Relaxed structures from a DFT study of cyclo[CH(SiI)CHCHCHCH] adsorbed on Ni-terminated δ-Ni2Si(100) (axes b < a < c)

They can include metastable forms and reference structures, such as a clean host or a free molecule. Learned potentials proposed many of the starting structures, and made any amorphous part.

A slab (C5H5INi48Si25), relaxed in rev-vdW-DF2 with the first 32 atoms held:
84
Lattice="10.2355 0 0 -0.551 10.2207 0 0 0 22.5" pbc="T T F"
Ni 0.311 1.679 6
Ni 7.85 4.234 6
Ni 5.154 6.789 6
Ni 2.457 9.344 6
Ni 4.737 0.949 6.646
Ni 2.041 3.504 6.646
Ni 9.58 6.059 6.646
Ni 6.883 8.614 6.646
Si 9.008 0.055 6.872
Si 6.311 2.61 6.872
Si 3.615 5.165 6.872
Si 0.918 7.72 6.872
Si 2.542 1.332 7.232
Si -0.155 3.887 7.232
Si 7.384 6.443 7.232
Si 4.687 8.998 7.232
Ni 8.507 2.226 7.459
Ni 5.81 4.782 7.459
Ni 3.114 7.337 7.459
Ni 0.417 9.892 7.459
Ni 6.777 0.401 8.104
Ni 4.081 2.956 8.104
Ni 1.384 5.511 8.104
Ni 8.923 8.067 8.104
Ni 0.762 2.154 8.508
Ni 8.3 4.709 8.508
Ni 5.604 7.264 8.508
Ni 2.907 9.819 8.508
Ni 9.268 0.329 9.154
Ni 6.571 2.884 9.154
Ni 3.874 5.439 9.154
Ni 1.178 7.994 9.154
Si 2.307 3.769 9.34
Si 9.839 6.329 9.301
Si 7.132 8.898 9.307
Si 4.991 1.22 9.357
Si 3.361 7.597 9.711
Si 8.744 2.481 9.782
Si 6.046 5.034 9.787
Si 0.663 10.14 9.771
Ni 0.099 4.153 9.927
Ni 7.629 6.707 9.89
Ni 4.913 9.247 9.937
Ni 2.775 1.571 9.954
Ni 7.172 0.87 10.528
Ni 4.53 3.367 10.514
Ni 9.356 8.562 10.596
Ni 1.896 6.003 10.651
Ni 0.348 1.687 11.045
Ni 7.915 4.299 11.038
Ni 5.073 6.82 11.086
Ni 2.464 9.264 11.073
Ni 9.572 6.063 11.533
Ni 6.848 8.566 11.521
Ni 4.69 0.899 11.597
Ni 1.992 3.503 11.571
Si 0.893 7.667 12
Si 8.934 0.014 12.076
Si 3.576 5.113 12.063
Ni 8.469 2.226 12.213
Ni 5.8 4.725 12.203
Si 7.341 6.406 12.187
Si 2.515 1.329 12.295
Si 6.225 2.507 12.309
Si -0.173 3.899 12.262
Si 4.663 8.967 12.254
Ni 0.402 9.901 12.405
Ni 3.115 7.338 12.715
Ni 6.767 0.334 12.872
Ni 4.031 2.945 12.855
Ni 1.317 5.519 13.05
Ni 8.852 8.018 12.968
Si 0.297 8.855 14.298
C 3.427 6.481 14.642
H 4.487 6.226 14.674
C 2.348 5.498 14.845
C 2.897 7.779 14.787
H 3.495 8.664 15.003
H 2.524 4.441 15.05
C 1.145 6.192 15.075
C 1.463 7.666 15.249
H 0.237 5.754 15.486
I 8.233 8.347 15.487
H 1.393 7.934 16.323

A slab (C5H5INi48Si25), relaxed in rev-vdW-DF2 with the first 32 atoms held:
84
Lattice="10.2355 0 0 -0.551 10.2207 0 0 0 22.5" pbc="T T F"
Ni 0.311 1.679 6
Ni 7.85 4.234 6
Ni 5.154 6.789 6
Ni 2.457 9.344 6
Ni 4.737 0.949 6.646
Ni 2.041 3.504 6.646
Ni 9.58 6.059 6.646
Ni 6.883 8.614 6.646
Si 9.008 0.055 6.872
Si 6.311 2.61 6.872
Si 3.615 5.165 6.872
Si 0.918 7.72 6.872
Si 2.542 1.332 7.232
Si -0.155 3.887 7.232
Si 7.384 6.443 7.232
Si 4.687 8.998 7.232
Ni 8.507 2.226 7.459
Ni 5.81 4.782 7.459
Ni 3.114 7.337 7.459
Ni 0.417 9.892 7.459
Ni 6.777 0.401 8.104
Ni 4.081 2.956 8.104
Ni 1.384 5.511 8.104
Ni 8.923 8.067 8.104
Ni 0.762 2.154 8.508
Ni 8.3 4.709 8.508
Ni 5.604 7.264 8.508
Ni 2.907 9.819 8.508
Ni 9.268 0.329 9.154
Ni 6.571 2.884 9.154
Ni 3.874 5.439 9.154
Ni 1.178 7.994 9.154
Si 4.995 1.226 9.346
Si 2.293 3.768 9.313
Si 9.847 6.334 9.348
Si 7.147 8.892 9.309
Si 6.065 5.051 9.714
Si 3.368 7.608 9.708
Si 8.727 2.482 9.805
Si 0.654 10.122 9.803
Ni 2.782 1.578 9.934
Ni 0.081 4.143 9.931
Ni 7.633 6.691 9.912
Ni 4.93 9.255 9.927
Ni 7.182 0.842 10.547
Ni 4.623 3.434 10.577
Ni 1.838 6.072 10.572
Ni 9.334 8.497 10.591
Ni 5.109 6.749 11.018
Ni 0.323 1.694 11.056
Ni 7.733 4.256 11.113
Ni 2.475 9.226 11.113
Ni 1.993 3.449 11.53
Ni 6.819 8.523 11.53
Ni 4.699 0.946 11.583
Ni 9.564 6.014 11.583
Si 3.554 5.098 11.884
Si 8.95 0.011 12.092
Si 7.368 6.361 12.206
Si 0.891 7.617 12.226
Si 4.58 8.992 12.203
Si 2.515 1.306 12.271
Ni 8.446 2.198 12.254
Si 6.216 2.567 12.267
Si -0.183 3.858 12.27
Ni 0.391 9.841 12.258
Ni 5.718 4.851 12.675
Ni 3.192 7.244 12.684
Ni 6.729 0.273 12.923
Ni 3.995 2.974 12.901
Ni 1.407 5.423 12.889
Ni 8.82 8.016 12.989
Si 6.722 8.555 13.917
C 4.566 5.06 14.435
C 3.477 6.088 14.441
C 5.826 5.737 14.54
C 4.079 7.382 14.548
C 5.572 7.217 14.772
H 4.382 4.075 14.895
H 2.506 5.847 14.903
H 6.699 5.269 15.003
H 3.56 8.226 15.011
I 8.878 8.414 15.525
H 5.764 7.413 15.848

A slab (C5H5INi48Si25), relaxed in rev-vdW-DF2 with the first 32 atoms held:
84
Lattice="10.2355 0 0 -0.551 10.2207 0 0 0 22.5" pbc="T T F"
Ni 0.311 1.679 6
Ni 7.85 4.234 6
Ni 5.154 6.789 6
Ni 2.457 9.344 6
Ni 4.737 0.949 6.646
Ni 2.041 3.504 6.646
Ni 9.58 6.059 6.646
Ni 6.883 8.614 6.646
Si 9.008 0.055 6.872
Si 6.311 2.61 6.872
Si 3.615 5.165 6.872
Si 0.918 7.72 6.872
Si 2.542 1.332 7.232
Si -0.155 3.887 7.232
Si 7.384 6.443 7.232
Si 4.687 8.998 7.232
Ni 8.507 2.226 7.459
Ni 5.81 4.782 7.459
Ni 3.114 7.337 7.459
Ni 0.417 9.892 7.459
Ni 6.777 0.401 8.104
Ni 4.081 2.956 8.104
Ni 1.384 5.511 8.104
Ni 8.923 8.067 8.104
Ni 0.762 2.154 8.508
Ni 8.3 4.709 8.508
Ni 5.604 7.264 8.508
Ni 2.907 9.819 8.508
Ni 9.268 0.329 9.154
Ni 6.571 2.884 9.154
Ni 3.874 5.439 9.154
Ni 1.178 7.994 9.154
Si 2.304 3.769 9.346
Si 9.836 6.324 9.319
Si 7.133 8.895 9.342
Si 4.996 1.218 9.364
Si 0.664 10.155 9.712
Si 8.746 2.474 9.788
Si 6.051 5.033 9.789
Si 3.352 7.602 9.762
Ni 2.78 1.576 9.948
Ni 0.089 4.133 9.938
Ni 7.633 6.71 9.934
Ni 4.916 9.242 9.964
Ni 7.168 0.871 10.521
Ni 4.523 3.382 10.528
Ni 1.851 5.965 10.508
Ni 9.374 8.604 10.638
Ni 7.911 4.301 11.037
Ni 0.353 1.596 11.078
Ni 5.135 6.819 11.066
Ni 2.377 9.356 11.072
Ni 9.574 6.048 11.55
Ni 4.69 0.888 11.602
Ni 1.989 3.472 11.569
Ni 6.875 8.562 11.573
Si 0.85 7.697 11.991
Si 8.955 0.009 12.076
Si 3.57 5.085 12.133
Ni 8.465 2.219 12.197
Ni 5.808 4.735 12.216
Si 2.51 1.304 12.269
Si 6.221 2.511 12.303
Si -0.175 3.871 12.29
Si 7.379 6.423 12.271
Si 4.669 8.952 12.315
Ni 3.062 7.32 12.37
Ni 0.42 9.883 12.71
Ni 6.765 0.343 12.86
Ni 4.026 2.928 12.875
Ni 1.377 5.501 12.886
Ni 8.927 8.004 13.036
Si 2.142 6.951 14.384
H 10.124 0.922 14.724
C -0.377 10.092 14.664
C 0.936 9.597 14.778
C 8.91 8.977 14.857
C 9.649 7.795 15.045
H 1.812 10.215 14.976
H 7.855 9.115 15.096
C 0.879 8.151 15.212
H 9.239 6.863 15.434
I 3.769 6.333 16.184
H 1.125 8.109 16.294

A slab (C5H5INi48Si25), relaxed in rev-vdW-DF2 with the first 32 atoms held:
84
Lattice="10.2355 0 0 -0.551 10.2207 0 0 0 22.5" pbc="T T F"
Ni 0.311 1.679 6
Ni 7.85 4.234 6
Ni 5.154 6.789 6
Ni 2.457 9.344 6
Ni 4.737 0.949 6.646
Ni 2.041 3.504 6.646
Ni 9.58 6.059 6.646
Ni 6.883 8.614 6.646
Si 9.008 0.055 6.872
Si 6.311 2.61 6.872
Si 3.615 5.165 6.872
Si 0.918 7.72 6.872
Si 2.542 1.332 7.232
Si -0.155 3.887 7.232
Si 7.384 6.443 7.232
Si 4.687 8.998 7.232
Ni 8.507 2.226 7.459
Ni 5.81 4.782 7.459
Ni 3.114 7.337 7.459
Ni 0.417 9.892 7.459
Ni 6.777 0.401 8.104
Ni 4.081 2.956 8.104
Ni 1.384 5.511 8.104
Ni 8.923 8.067 8.104
Ni 0.762 2.154 8.508
Ni 8.3 4.709 8.508
Ni 5.604 7.264 8.508
Ni 2.907 9.819 8.508
Ni 9.268 0.329 9.154
Ni 6.571 2.884 9.154
Ni 3.874 5.439 9.154
Ni 1.178 7.994 9.154
Si 7.13 8.871 9.187
Si 4.995 1.242 9.342
Si 2.295 3.792 9.361
Si 9.862 6.323 9.383
Si 0.664 10.139 9.713
Si 8.744 2.478 9.769
Si 6.044 5.015 9.807
Si 3.322 7.593 9.814
Ni 2.78 1.591 9.9
Ni 7.643 6.689 9.874
Ni 4.919 9.265 9.855
Ni 0.075 4.129 9.968
Ni 4.481 3.402 10.539
Ni 1.808 5.938 10.54
Ni 7.152 0.944 10.626
Ni 9.481 8.478 10.66
Ni 0.366 1.655 10.995
Ni 7.907 4.216 11.067
Ni 5.142 6.794 11.086
Ni 2.337 9.403 11.117
Ni 6.834 8.573 11.36
Ni 4.728 0.891 11.578
Ni 1.998 3.494 11.595
Ni 9.521 6.085 11.632
Si 8.405 10.205 11.76
Si 4.636 8.947 12.129
Si 2.541 1.338 12.196
Ni 5.792 4.71 12.236
Si 7.327 6.43 12.161
Ni 3.021 7.323 12.248
Si 6.262 2.467 12.35
Si -0.181 3.909 12.318
Si 3.546 5.11 12.32
Ni 8.543 2.19 12.434
Si 0.767 7.707 12.394
Ni 0.319 9.983 12.659
Ni 4.06 2.918 12.886
Ni 1.334 5.514 12.913
Ni 6.857 0.168 13.004
Ni 8.647 8.205 13.061
Si 9.556 0.94 13.956
C 7.301 8.052 14.73
C 6.184 9.026 14.694
H 5.145 8.708 14.791
H 7.127 6.986 14.879
C 7.223 0.073 15.058
I 1.84 0.678 15.066
C 8.474 8.73 15.112
H 6.613 0.89 15.446
C 8.146 10.183 15.363
H 9.364 8.263 15.534
H 8.984 0.32 16.364
